Relaxed structures from a DFT study of Ni on Mo's site in free-standing monolayer 2H-MoS2

They can include metastable forms and reference structures, such as a clean host or a free molecule. Learned potentials proposed many of the starting structures, and made any amorphous part.

A slab (Mo35NiS72, charge -1, net moment 3 μB), relaxed in r2SCAN+rVV10:
108
Lattice="19.0338 0 0 -9.5169 16.4837 0 0 0 19" pbc="T T F"
S 7.732 15.453 7.791
S 6.277 12.761 7.933
S 4.673 15.538 7.932
S 6.345 1.834 8.041
S 9.515 1.832 8.01
S 12.69 1.833 7.985
S 15.903 1.842 7.981
S -1.558 4.589 8.023
S 4.761 4.577 8.041
S 7.933 4.58 8.017
S 11.11 4.582 8.002
S 14.291 4.583 8
S -3.166 7.327 8.012
S 0.002 7.321 8.027
S 3.167 7.317 8.021
S 6.345 7.323 8.01
S 9.524 7.329 8.002
S 12.696 7.33 8.003
S -4.754 10.078 8.013
S -1.592 10.069 8.014
S 1.568 10.059 8.006
S 4.735 10.05 7.991
S 7.933 10.072 7.985
S 11.115 10.084 8
S -6.321 12.839 8.023
S -3.175 12.824 8.028
S -0.021 12.811 8.006
S 3.125 12.793 7.974
S 9.547 12.85 7.982
S -1.596 15.567 8.021
S 1.555 15.559 7.991
S 3.181 1.836 8.087
S 1.593 4.569 8.052
S -4.763 15.578 8.052
S 0.01 1.721 8.202
S -8.021 15.631 8.202
Mo 7.86 13.717 9.438
Mo 6.293 16.431 9.436
Mo 14.285 2.736 9.536
Mo 3.156 10.979 9.55
Mo 6.323 10.974 9.532
Mo 9.513 11.002 9.537
Mo 1.57 13.726 9.55
Mo 4.719 13.713 9.502
Mo 3.149 16.472 9.531
Mo 11.113 2.746 9.552
Mo -1.586 2.797 9.601
Mo 4.78 2.759 9.613
Mo 7.945 2.751 9.578
Mo -3.164 5.498 9.569
Mo 0.008 5.506 9.598
Mo 3.179 5.508 9.596
Mo 6.355 5.504 9.578
Mo 9.527 5.5 9.561
Mo 12.699 5.495 9.555
Mo -4.756 8.243 9.564
Mo -1.587 8.244 9.574
Mo 1.585 8.244 9.576
Mo 4.756 8.242 9.565
Mo 7.935 8.25 9.553
Mo 11.108 8.249 9.555
Mo -6.337 10.994 9.569
Mo -3.17 10.986 9.575
Mo -0.008 10.984 9.567
Mo -7.888 13.71 9.601
Mo -4.745 13.737 9.598
Mo -1.584 13.733 9.576
Mo -3.157 16.481 9.596
Mo -0.001 16.481 9.565
Mo 3.236 0.011 9.656
Mo 1.628 2.796 9.655
Ni 0.442 0.255 9.803
S 8.005 15.61 10.87
S 9.539 1.832 11.12
S 12.704 1.819 11.094
S 15.868 1.761 11.064
S 7.95 4.589 11.126
S 11.116 4.578 11.11
S 14.28 4.559 11.106
S -3.178 7.328 11.124
S -0.001 7.344 11.14
S 3.179 7.346 11.137
S 6.356 7.344 11.12
S 9.523 7.337 11.11
S 12.689 7.325 11.113
S -4.759 10.067 11.124
S -1.587 10.072 11.13
S 1.584 10.079 11.123
S 4.753 10.081 11.107
S 7.927 10.092 11.095
S 11.089 10.087 11.107
S -3.157 12.81 11.14
S 0.004 12.815 11.123
S 3.165 12.816 11.094
S 6.326 12.832 11.053
S 9.46 12.861 11.065
S 4.76 15.546 11.053
S -1.565 15.563 11.137
S 1.59 15.559 11.107
S 6.378 1.837 11.15
S 0.015 1.894 11.209
S 3.219 1.858 11.196
S -1.592 4.607 11.158
S 1.602 4.63 11.18
S 4.78 4.604 11.15
S -6.323 12.801 11.158
S -7.869 15.55 11.209
S -4.706 15.555 11.181

A slab (Mo35NiS72, charge -1, net moment 1 μB), relaxed in r2SCAN+rVV10:
108
Lattice="19.0338 0 0 -9.5169 16.4837 0 0 0 19" pbc="T T F"
S 7.784 15.482 7.78
S 15.879 1.868 7.95
S 6.309 12.776 7.916
S 9.556 12.805 7.943
S 4.702 15.556 7.918
S 6.325 1.83 8.042
S 9.504 1.83 8.002
S 12.679 1.833 7.971
S -1.566 4.598 8.015
S 4.748 4.563 8.041
S 7.922 4.572 8.01
S 11.102 4.579 7.989
S 14.284 4.592 7.988
S -3.165 7.333 8
S 0.002 7.325 8.021
S 3.166 7.318 8.016
S 6.337 7.313 8
S 9.519 7.32 7.988
S 12.696 7.327 7.989
S -4.75 10.076 7.999
S -1.588 10.074 8.005
S 1.574 10.065 7.997
S 4.742 10.056 7.977
S 7.926 10.058 7.967
S 11.121 10.069 7.986
S -6.324 12.829 8.013
S -3.176 12.825 8.021
S -0.015 12.816 7.998
S 3.142 12.803 7.962
S -1.598 15.568 8.018
S 1.564 15.563 7.981
S 3.145 1.818 8.112
S 1.584 4.575 8.051
S -4.77 15.57 8.05
S -0.001 1.729 8.229
S -8.042 15.625 8.235
Mo 7.928 13.72 9.408
Mo 6.337 16.473 9.404
Mo 11.104 2.745 9.541
Mo 14.272 2.741 9.521
Mo 9.519 5.494 9.549
Mo 12.692 5.495 9.542
Mo 7.93 8.24 9.538
Mo 11.106 8.24 9.541
Mo 3.166 10.988 9.537
Mo 6.332 10.982 9.514
Mo 9.51 10.983 9.517
Mo 1.582 13.732 9.538
Mo 4.747 13.727 9.482
Mo 3.163 16.476 9.518
Mo 7.933 2.746 9.573
Mo 4.763 2.75 9.62
Mo 17.397 2.802 9.59
Mo -3.168 5.508 9.559
Mo 0.003 5.512 9.595
Mo 3.175 5.509 9.594
Mo 6.345 5.496 9.572
Mo -4.756 8.243 9.551
Mo -1.588 8.249 9.565
Mo 4.757 8.246 9.554
Mo 1.586 8.25 9.569
Mo -6.332 10.986 9.557
Mo -3.17 10.985 9.565
Mo -0.002 10.989 9.558
Mo -4.749 13.732 9.594
Mo -1.582 13.733 9.57
Mo 11.11 13.66 9.584
Mo -3.163 16.479 9.594
Mo 0.003 16.48 9.557
Mo 1.583 2.818 9.669
Mo -6.294 16.447 9.666
Ni 0.484 0.293 9.832
S 8.129 15.675 10.801
S 6.366 12.856 11.023
S 4.805 15.564 11.024
S 6.368 1.832 11.15
S 9.535 1.83 11.112
S 12.697 1.819 11.082
S 15.846 1.773 11.058
S 4.772 4.6 11.15
S 7.944 4.585 11.119
S 11.11 4.576 11.098
S 14.272 4.564 11.093
S -3.181 7.334 11.115
S 6.352 7.341 11.11
S 9.519 7.331 11.097
S 12.687 7.323 11.1
S -0.004 7.354 11.133
S 3.181 7.355 11.129
S -4.758 10.064 11.115
S -1.583 10.077 11.12
S 1.593 10.088 11.112
S 4.763 10.092 11.093
S 7.923 10.081 11.078
S 11.089 10.074 11.09
S -6.337 12.789 11.148
S -3.156 12.806 11.132
S 0.014 12.82 11.113
S 3.189 12.829 11.077
S 9.458 12.822 11.059
S -1.56 15.561 11.13
S 1.605 15.562 11.095
S 3.193 1.843 11.201
S 0.003 1.935 11.22
S -1.607 4.612 11.152
S 1.594 4.654 11.185
S -7.857 15.524 11.212
S -4.699 15.539 11.183

A slab (Mo35NiS72, charge -1, net moment 5 μB), relaxed in r2SCAN+rVV10:
108
Lattice="19.0338 0 0 -9.5169 16.4837 0 0 0 19" pbc="T T F"
S 3.162 1.826 7.949
S 6.344 1.829 7.944
S 9.517 1.83 7.945
S 12.691 1.829 7.946
S -1.586 4.598 7.938
S 1.585 4.598 7.937
S 4.756 4.579 7.943
S 7.93 4.578 7.944
S 11.104 4.578 7.945
S 14.277 4.578 7.945
S -3.172 7.331 7.942
S 0 7.336 7.942
S 3.171 7.332 7.942
S 6.344 7.326 7.944
S 9.517 7.326 7.944
S 12.69 7.326 7.944
S -4.754 10.071 7.942
S -1.584 10.074 7.942
S 1.584 10.075 7.942
S 4.753 10.072 7.943
S 7.929 10.075 7.945
S 11.104 10.075 7.945
S -6.327 12.811 7.938
S -3.163 12.815 7.942
S 0 12.818 7.942
S 3.163 12.815 7.943
S 6.327 12.812 7.939
S 9.517 12.832 7.95
S -4.742 15.557 7.937
S -1.582 15.564 7.943
S 1.582 15.564 7.944
S 4.742 15.557 7.94
S -0.001 1.836 7.971
S 15.872 1.824 7.952
S -7.924 15.563 7.969
S 7.926 15.566 7.973
Ni 0.003 -0.002 9.501
Mo 4.757 2.746 9.498
Mo 7.93 2.745 9.499
Mo 11.103 2.745 9.5
Mo 14.277 2.746 9.5
Mo -1.593 2.784 9.5
Mo 1.593 2.784 9.499
Mo -3.172 5.504 9.499
Mo 0 5.51 9.499
Mo 3.171 5.505 9.498
Mo 6.343 5.494 9.498
Mo 9.517 5.494 9.499
Mo 12.691 5.494 9.5
Mo -4.757 8.243 9.499
Mo -1.586 8.247 9.499
Mo 1.585 8.247 9.499
Mo 4.756 8.243 9.499
Mo 7.93 8.242 9.499
Mo 11.104 8.242 9.499
Mo -6.335 10.984 9.499
Mo -3.167 10.986 9.499
Mo 0 10.989 9.499
Mo 3.167 10.986 9.5
Mo 6.335 10.985 9.5
Mo 9.517 10.991 9.499
Mo -7.902 13.712 9.499
Mo -4.745 13.728 9.499
Mo -1.581 13.732 9.499
Mo 1.581 13.733 9.5
Mo 4.745 13.728 9.501
Mo 7.903 13.712 9.501
Mo -6.31 16.471 9.498
Mo -3.164 16.477 9.499
Mo 0 16.481 9.5
Mo 3.164 16.477 9.501
Mo 6.308 16.47 9.502
S 0 1.838 11.029
S 3.162 1.826 11.047
S 15.872 1.825 11.05
S 9.518 12.831 11.05
S -7.924 15.564 11.028
S 7.927 15.566 11.03
S 6.343 1.829 11.053
S 9.516 1.83 11.054
S 12.69 1.829 11.055
S -1.585 4.599 11.061
S 1.585 4.598 11.059
S 4.756 4.578 11.052
S 7.929 4.578 11.053
S 11.103 4.578 11.054
S 14.278 4.579 11.054
S -3.172 7.331 11.056
S 0 7.336 11.056
S 3.171 7.331 11.055
S 6.343 7.326 11.053
S 9.517 7.326 11.053
S 12.69 7.326 11.054
S -4.754 10.071 11.056
S -1.584 10.074 11.056
S 1.584 10.074 11.057
S 4.753 10.071 11.056
S 7.929 10.075 11.054
S 11.104 10.075 11.054
S -6.327 12.811 11.06
S -3.163 12.815 11.056
S 0 12.817 11.057
S 3.163 12.814 11.057
S 6.327 12.811 11.061
S -4.742 15.557 11.059
S -1.582 15.564 11.056
S 1.581 15.564 11.057
S 4.741 15.557 11.063

A slab (Mo35NiS72, charge -1, net moment 3 μB), relaxed in r2SCAN+rVV10:
108
Lattice="19.0338 0 0 -9.5169 16.4837 0 0 0 19" pbc="T T F"
S 6.344 1.828 7.945
S 9.516 1.829 7.945
S 12.689 1.827 7.945
S -1.586 4.592 7.939
S 1.584 4.603 7.936
S 4.757 4.578 7.945
S 7.93 4.577 7.946
S 11.104 4.576 7.946
S 14.277 4.576 7.946
S -3.173 7.328 7.943
S -0.003 7.335 7.943
S 3.17 7.33 7.943
S 6.343 7.325 7.945
S 9.516 7.325 7.946
S 12.689 7.324 7.946
S -4.756 10.069 7.943
S -1.587 10.072 7.942
S 1.581 10.071 7.942
S 4.75 10.068 7.943
S 7.928 10.073 7.946
S 11.102 10.075 7.947
S -6.331 12.812 7.94
S -3.165 12.812 7.943
S -0.003 12.815 7.942
S 3.158 12.811 7.942
S 6.321 12.805 7.941
S -4.737 15.552 7.937
S -1.582 15.562 7.943
S 1.578 15.561 7.943
S 4.735 15.553 7.941
S 0.007 1.824 7.983
S 3.163 1.824 7.954
S 15.87 1.82 7.951
S 9.512 12.831 7.951
S 7.897 15.547 7.959
S -7.928 15.573 7.981
Mo 4.759 2.746 9.5
Mo 7.93 2.744 9.5
Mo 11.103 2.744 9.5
Mo 14.276 2.742 9.5
Mo -1.595 2.778 9.5
Mo 1.596 2.798 9.5
Mo -3.172 5.502 9.5
Mo -0.001 5.508 9.5
Mo 3.171 5.504 9.5
Mo 6.343 5.494 9.5
Mo 9.517 5.493 9.5
Mo 12.69 5.492 9.5
Mo -4.758 8.241 9.5
Mo -1.588 8.245 9.5
Mo 1.583 8.245 9.5
Mo 4.755 8.241 9.5
Mo 7.929 8.241 9.501
Mo 11.103 8.241 9.501
Mo -6.337 10.984 9.501
Mo -3.169 10.983 9.5
Mo -0.003 10.986 9.5
Mo 3.163 10.983 9.5
Mo 6.331 10.98 9.501
Mo 9.514 10.99 9.501
Mo -7.908 13.711 9.501
Mo -4.746 13.726 9.5
Mo -1.583 13.73 9.5
Mo 1.578 13.73 9.5
Mo 4.738 13.723 9.5
Mo 7.896 13.71 9.501
Ni 9.446 16.434 9.5
Mo -6.295 16.465 9.5
Mo -3.163 16.476 9.5
Mo -0.002 16.479 9.5
Mo 3.159 16.475 9.5
Mo 6.305 16.465 9.5
S 0.007 1.825 11.017
S 3.163 1.824 11.047
S 15.87 1.82 11.05
S 7.897 15.547 11.042
S -7.928 15.573 11.02
S 6.344 1.828 11.056
S 9.517 1.829 11.055
S 12.689 1.827 11.055
S -1.586 4.592 11.061
S 1.584 4.603 11.064
S 4.756 4.578 11.055
S 7.93 4.577 11.055
S 11.104 4.576 11.055
S 14.278 4.575 11.054
S -3.173 7.328 11.057
S -0.003 7.335 11.057
S 3.17 7.33 11.057
S 6.343 7.325 11.055
S 9.516 7.325 11.055
S 12.689 7.324 11.055
S -4.756 10.069 11.057
S -1.587 10.072 11.058
S 1.581 10.071 11.058
S 4.75 10.068 11.058
S 7.928 10.073 11.055
S 11.103 10.075 11.055
S -6.331 12.812 11.061
S -3.165 12.812 11.057
S -0.003 12.815 11.058
S 3.158 12.811 11.058
S 6.321 12.805 11.06
S 9.512 12.831 11.05
S -4.737 15.552 11.064
S -1.582 15.562 11.057
S 1.578 15.561 11.057
S 4.735 15.553 11.06

A slab (Mo35NiS72, charge -1, net moment 1 μB), relaxed in HSE06:
108
Lattice="18.902 0 0 -9.451 16.3696 0 0 0 19" pbc="T T F"
S 7.725 15.368 7.799
S 6.266 12.682 7.932
S 4.667 15.442 7.935
S 9.44 1.817 8.015
S 12.595 1.82 7.986
S 15.775 1.847 7.966
S 4.717 4.532 8.048
S 7.869 4.539 8.022
S 11.026 4.545 8.004
S -1.556 4.579 8.02
S 14.186 4.558 8
S -3.145 7.287 8.011
S 0.002 7.283 8.028
S 3.146 7.272 8.024
S 6.294 7.261 8.011
S 9.454 7.266 8.002
S 12.608 7.274 8.003
S -4.717 10.007 8.011
S -1.578 10.008 8.016
S 1.563 9.999 8.008
S 4.708 9.986 7.989
S 7.871 9.983 7.982
S 11.046 9.994 8
S -6.284 12.736 8.022
S -3.155 12.737 8.032
S -0.015 12.73 8.01
S 3.121 12.715 7.976
S 9.488 12.704 7.96
S -1.587 15.461 8.029
S 1.555 15.456 7.996
S 3.123 1.806 8.114
S 6.282 1.818 8.05
S 1.576 4.557 8.054
S -4.738 15.46 8.056
S 0.009 1.753 8.211
S -7.992 15.517 8.23
Mo 7.874 13.603 9.425
Mo 6.295 16.342 9.409
Mo 11.029 2.725 9.548
Mo 14.179 2.721 9.526
Mo 12.606 5.454 9.548
Mo 7.875 8.177 9.544
Mo 11.03 8.178 9.548
Mo 3.144 10.911 9.541
Mo 6.285 10.901 9.52
Mo 9.446 10.897 9.525
Mo 1.571 13.637 9.544
Mo 4.713 13.629 9.491
Mo 3.143 16.363 9.526
Mo 4.728 2.731 9.617
Mo 7.878 2.725 9.576
Mo -1.61 2.8 9.591
Mo -3.148 5.474 9.561
Mo 0.004 5.484 9.593
Mo 3.155 5.476 9.593
Mo 6.301 5.456 9.574
Mo 9.454 5.453 9.555
Mo -4.723 8.187 9.557
Mo -1.577 8.196 9.568
Mo 1.575 8.197 9.57
Mo 4.724 8.188 9.557
Mo -6.287 10.908 9.562
Mo -3.148 10.911 9.568
Mo -0.002 10.916 9.561
Mo -4.719 13.637 9.594
Mo -1.572 13.639 9.572
Mo 11.026 13.561 9.585
Mo -3.144 16.366 9.595
Mo 0.002 16.367 9.561
Mo 1.573 2.81 9.66
Mo -6.258 16.331 9.657
Ni 0.459 0.304 9.808
S 8.054 15.543 10.819
S 15.748 1.754 11.047
S 6.316 12.753 11.028
S 4.771 15.452 11.024
S 6.32 1.819 11.142
S 9.468 1.816 11.108
S 12.614 1.807 11.08
S 11.035 4.542 11.097
S 14.178 4.531 11.09
S -1.594 4.595 11.145
S 4.737 4.567 11.141
S 7.888 4.551 11.114
S -3.158 7.286 11.111
S -0.003 7.308 11.126
S 3.159 7.306 11.123
S 6.307 7.287 11.105
S 9.453 7.277 11.095
S 12.601 7.27 11.098
S -4.724 9.995 11.112
S -1.573 10.01 11.115
S 1.581 10.02 11.107
S 4.728 10.018 11.091
S 7.866 10.005 11.076
S 11.016 9.999 11.089
S -6.296 12.7 11.142
S -3.138 12.72 11.126
S 0.012 12.732 11.109
S 3.165 12.739 11.075
S 9.392 12.719 11.061
S -1.554 15.455 11.124
S 1.593 15.455 11.092
S 3.165 1.828 11.185
S 0.003 1.938 11.201
S 1.585 4.629 11.173
S -7.828 15.422 11.183
S -4.675 15.433 11.172

A slab (Mo35NiS72, charge -1, net moment 3 μB), relaxed in HSE06:
108
Lattice="18.902 0 0 -9.451 16.3696 0 0 0 19" pbc="T T F"
S 7.679 15.346 7.816
S 6.233 12.675 7.943
S 4.642 15.429 7.942
S 6.304 1.822 8.041
S 9.45 1.821 8.012
S 12.601 1.82 7.989
S 15.789 1.827 7.99
S 1.584 4.543 8.048
S 4.73 4.548 8.041
S 7.88 4.549 8.019
S -1.549 4.561 8.021
S 11.033 4.551 8.004
S 14.191 4.552 8.002
S -3.144 7.278 8.013
S 0.003 7.272 8.026
S 3.146 7.269 8.021
S 6.302 7.273 8.012
S 9.458 7.279 8.004
S 12.608 7.279 8.004
S -4.72 10.008 8.013
S -1.58 10.001 8.014
S 1.558 9.991 8.007
S 4.703 9.982 7.994
S 7.877 10.003 7.99
S 11.037 10.014 8.003
S -6.275 12.748 8.021
S -3.151 12.736 8.027
S -0.019 12.723 8.007
S 3.105 12.705 7.979
S 9.477 12.761 7.991
S -4.724 15.47 8.048
S -1.582 15.459 8.021
S 1.545 15.451 7.994
S 3.164 1.826 8.082
S 0.014 1.724 8.186
S -7.95 15.519 8.186
Mo 7.802 13.617 9.447
Mo 6.243 16.318 9.445
Mo 11.035 2.728 9.547
Mo 14.184 2.719 9.533
Mo 12.611 5.458 9.549
Mo 7.88 8.193 9.548
Mo 11.032 8.192 9.549
Mo 3.134 10.903 9.545
Mo 6.279 10.897 9.53
Mo 9.447 10.924 9.534
Mo 1.559 13.632 9.544
Mo 4.685 13.618 9.504
Mo 3.126 16.359 9.529
Mo 3.22 0.013 9.641
Mo 4.75 2.742 9.603
Mo 7.891 2.733 9.57
Mo -1.575 2.782 9.591
Mo 1.621 2.781 9.64
Mo -3.143 5.462 9.561
Mo 0.008 5.469 9.588
Mo 3.158 5.473 9.587
Mo 6.312 5.467 9.57
Mo 9.461 5.462 9.555
Mo -4.723 8.186 9.556
Mo -1.576 8.188 9.566
Mo 1.574 8.188 9.568
Mo 4.723 8.185 9.558
Mo -6.292 10.917 9.562
Mo -3.148 10.911 9.566
Mo -0.007 10.909 9.56
Mo -7.829 13.614 9.592
Mo -4.71 13.642 9.588
Mo -1.572 13.639 9.568
Mo -3.132 16.367 9.587
Mo -0.001 16.367 9.558
Ni 0.437 0.251 9.775
S 7.918 15.485 10.892
S 6.276 12.736 11.048
S 4.718 15.438 11.048
S 6.335 1.825 11.133
S 9.472 1.82 11.105
S 12.614 1.808 11.082
S 15.757 1.753 11.053
S 11.039 4.547 11.096
S 14.182 4.531 11.092
S -1.58 4.578 11.14
S 4.747 4.574 11.133
S 7.895 4.558 11.112
S -3.155 7.278 11.108
S -0.001 7.293 11.123
S 3.157 7.296 11.121
S 6.312 7.293 11.106
S 9.458 7.286 11.096
S 12.602 7.276 11.098
S -4.725 9.998 11.108
S -1.576 10.003 11.114
S 1.572 10.009 11.108
S 4.719 10.009 11.095
S 7.873 10.02 11.083
S 11.015 10.016 11.093
S -6.276 12.712 11.141
S -3.135 12.722 11.123
S 0.003 12.726 11.108
S 3.14 12.726 11.084
S 9.397 12.77 11.054
S -1.553 15.455 11.121
S 1.577 15.451 11.094
S 3.198 1.846 11.174
S 0.015 1.881 11.184
S 1.592 4.598 11.161
S -7.814 15.442 11.184
S -4.672 15.448 11.161

A slab (Mo35NiS72, charge -1, net moment 3 μB), relaxed in HSE06:
108
Lattice="18.902 0 0 -9.451 16.3696 0 0 0 19" pbc="T T F"
S -1.574 4.571 7.947
S 1.576 4.579 7.944
S -1.573 10.004 7.95
S 1.572 10.004 7.95
S -6.279 12.72 7.946
S -0.001 12.728 7.95
S 3.135 12.723 7.949
S 6.273 12.714 7.948
S -4.696 15.445 7.944
S 4.696 15.445 7.949
S 0.007 1.835 7.981
S 3.142 1.814 7.964
S 6.303 1.818 7.953
S 9.453 1.819 7.953
S 12.603 1.817 7.953
S 15.764 1.808 7.962
S 4.726 4.549 7.953
S 7.877 4.548 7.954
S 11.028 4.547 7.953
S 14.18 4.546 7.954
S -3.15 7.282 7.951
S -0.001 7.289 7.95
S 3.151 7.283 7.951
S 6.302 7.276 7.953
S 9.452 7.277 7.953
S 12.603 7.276 7.953
S -4.719 10 7.951
S 4.718 9.999 7.951
S 7.875 10.006 7.953
S 11.027 10.007 7.954
S -3.138 12.724 7.95
S 9.448 12.748 7.962
S 7.823 15.429 7.957
S -7.855 15.456 7.979
S -1.568 15.456 7.951
S 1.567 15.455 7.951
Mo 4.729 2.73 9.5
Mo 7.878 2.728 9.5
Mo 11.027 2.728 9.5
Mo 14.179 2.726 9.5
Mo -1.579 2.771 9.5
Mo 1.586 2.786 9.5
Mo -3.15 5.469 9.5
Mo 0.001 5.478 9.5
Mo 3.153 5.47 9.5
Mo 6.301 5.458 9.5
Mo 9.453 5.457 9.5
Mo 12.604 5.457 9.5
Mo -4.723 8.186 9.5
Mo -1.575 8.192 9.5
Mo 1.574 8.192 9.5
Mo 4.724 8.186 9.5
Mo 7.876 8.186 9.5
Mo 11.028 8.186 9.5
Mo -6.289 10.907 9.5
Mo -3.144 10.909 9.5
Mo -0.001 10.912 9.5
Mo 3.142 10.908 9.5
Mo 6.288 10.903 9.5
Mo 9.451 10.916 9.5
Mo -7.839 13.617 9.5
Mo -4.706 13.631 9.5
Mo -1.569 13.637 9.5
Mo 1.567 13.636 9.5
Mo 4.702 13.627 9.5
Mo 7.833 13.614 9.5
Mo -6.245 16.349 9.5
Mo 6.256 16.347 9.5
Ni 9.389 16.33 9.502
Mo -3.136 16.364 9.5
Mo 0 16.367 9.5
Mo 3.135 16.363 9.5
S 0.007 1.836 11.021
S 3.142 1.814 11.036
S 6.303 1.818 11.047
S 9.453 1.819 11.047
S 12.603 1.817 11.047
S 15.763 1.808 11.038
S 4.726 4.549 11.047
S 7.877 4.548 11.046
S 11.028 4.547 11.046
S 14.18 4.546 11.046
S -3.15 7.282 11.049
S -0.001 7.289 11.05
S 3.151 7.283 11.049
S 6.302 7.276 11.047
S 9.452 7.277 11.046
S 12.602 7.276 11.046
S -4.719 10 11.049
S -1.573 10.004 11.05
S 1.571 10.004 11.05
S 4.718 9.999 11.049
S 7.875 10.006 11.046
S 11.028 10.007 11.046
S -3.138 12.724 11.049
S -0.001 12.728 11.05
S 9.448 12.748 11.038
S 7.823 15.429 11.044
S -7.855 15.456 11.021
S -1.568 15.456 11.049
S 1.567 15.455 11.049
S -1.574 4.571 11.053
S 1.576 4.58 11.056
S -6.279 12.72 11.053
S 3.135 12.723 11.051
S 6.273 12.714 11.052
S -4.696 15.445 11.056
S 4.696 15.445 11.052

A slab (Mo35NiS72, charge -1, net moment 3 μB), relaxed in HSE06:
108
Lattice="18.902 0 0 -9.451 16.3696 0 0 0 19" pbc="T T F"
S -1.577 4.579 7.948
S 1.577 4.579 7.948
S 0 7.292 7.949
S -1.573 10.006 7.95
S 1.573 10.006 7.95
S -6.273 12.714 7.945
S -3.138 12.724 7.95
S 0 12.729 7.95
S 3.138 12.724 7.95
S 6.273 12.713 7.944
S -4.704 15.446 7.947
S 4.704 15.446 7.946
S 3.135 1.812 7.962
S 6.299 1.815 7.954
S 9.451 1.817 7.953
S 12.603 1.815 7.953
S 15.768 1.812 7.962
S 0 1.88 7.956
S 4.723 4.545 7.953
S 7.875 4.544 7.953
S 11.027 4.544 7.953
S 14.179 4.545 7.953
S -3.15 7.283 7.95
S 3.15 7.283 7.95
S 6.3 7.273 7.953
S 9.451 7.273 7.954
S 12.602 7.273 7.953
S -4.719 9.999 7.951
S 4.719 9.998 7.951
S 7.874 10.001 7.953
S 11.027 10.001 7.953
S 9.452 12.741 7.964
S -7.862 15.443 7.979
S 7.863 15.445 7.979
S -1.57 15.455 7.951
S 1.569 15.455 7.95
Ni 0.002 0.074 9.501
Mo 4.723 2.726 9.5
Mo 7.875 2.725 9.5
Mo 11.027 2.725 9.499
Mo 14.179 2.726 9.499
Mo -1.578 2.778 9.499
Mo 1.578 2.778 9.5
Mo -3.153 5.471 9.5
Mo 0 5.483 9.5
Mo 3.152 5.471 9.5
Mo 6.3 5.454 9.5
Mo 9.451 5.454 9.5
Mo 12.602 5.455 9.5
Mo -4.724 8.185 9.5
Mo -1.575 8.193 9.5
Mo 1.575 8.193 9.5
Mo 4.723 8.185 9.5
Mo 7.875 8.182 9.5
Mo 11.027 8.182 9.5
Mo -6.289 10.903 9.5
Mo -3.144 10.909 9.5
Mo 0 10.913 9.5
Mo 3.144 10.909 9.5
Mo 6.289 10.902 9.5
Mo 9.451 10.908 9.5
Mo -7.831 13.602 9.501
Mo -4.707 13.628 9.5
Mo -1.569 13.637 9.5
Mo 1.569 13.637 9.5
Mo 4.707 13.629 9.5
Mo 7.831 13.602 9.5
Mo -6.261 16.349 9.5
Mo 6.261 16.349 9.499
Mo -3.139 16.362 9.5
Mo 0 16.366 9.499
Mo 3.139 16.362 9.499
S 3.134 1.812 11.038
S 6.299 1.815 11.046
S 9.451 1.817 11.046
S 12.603 1.815 11.045
S 15.768 1.812 11.037
S 0 1.879 11.043
S 4.723 4.545 11.046
S 7.875 4.544 11.046
S 11.027 4.544 11.046
S 14.179 4.545 11.046
S -3.15 7.283 11.049
S 3.15 7.283 11.049
S 6.3 7.273 11.047
S 9.451 7.273 11.046
S 12.602 7.273 11.047
S -4.719 9.998 11.049
S -1.573 10.006 11.05
S 1.573 10.006 11.05
S 4.719 9.998 11.049
S 7.874 10.001 11.047
S 11.028 10.001 11.047
S -3.138 12.724 11.049
S 0 12.729 11.05
S 3.138 12.724 11.049
S 9.451 12.741 11.037
S -7.861 15.443 11.022
S 7.862 15.445 11.021
S -1.569 15.455 11.049
S 1.57 15.456 11.049
S -1.577 4.579 11.051
S 1.577 4.579 11.051
S 0 7.292 11.05
S -6.273 12.713 11.056
S 6.273 12.713 11.056
S -4.704 15.446 11.053
S 4.704 15.446 11.053
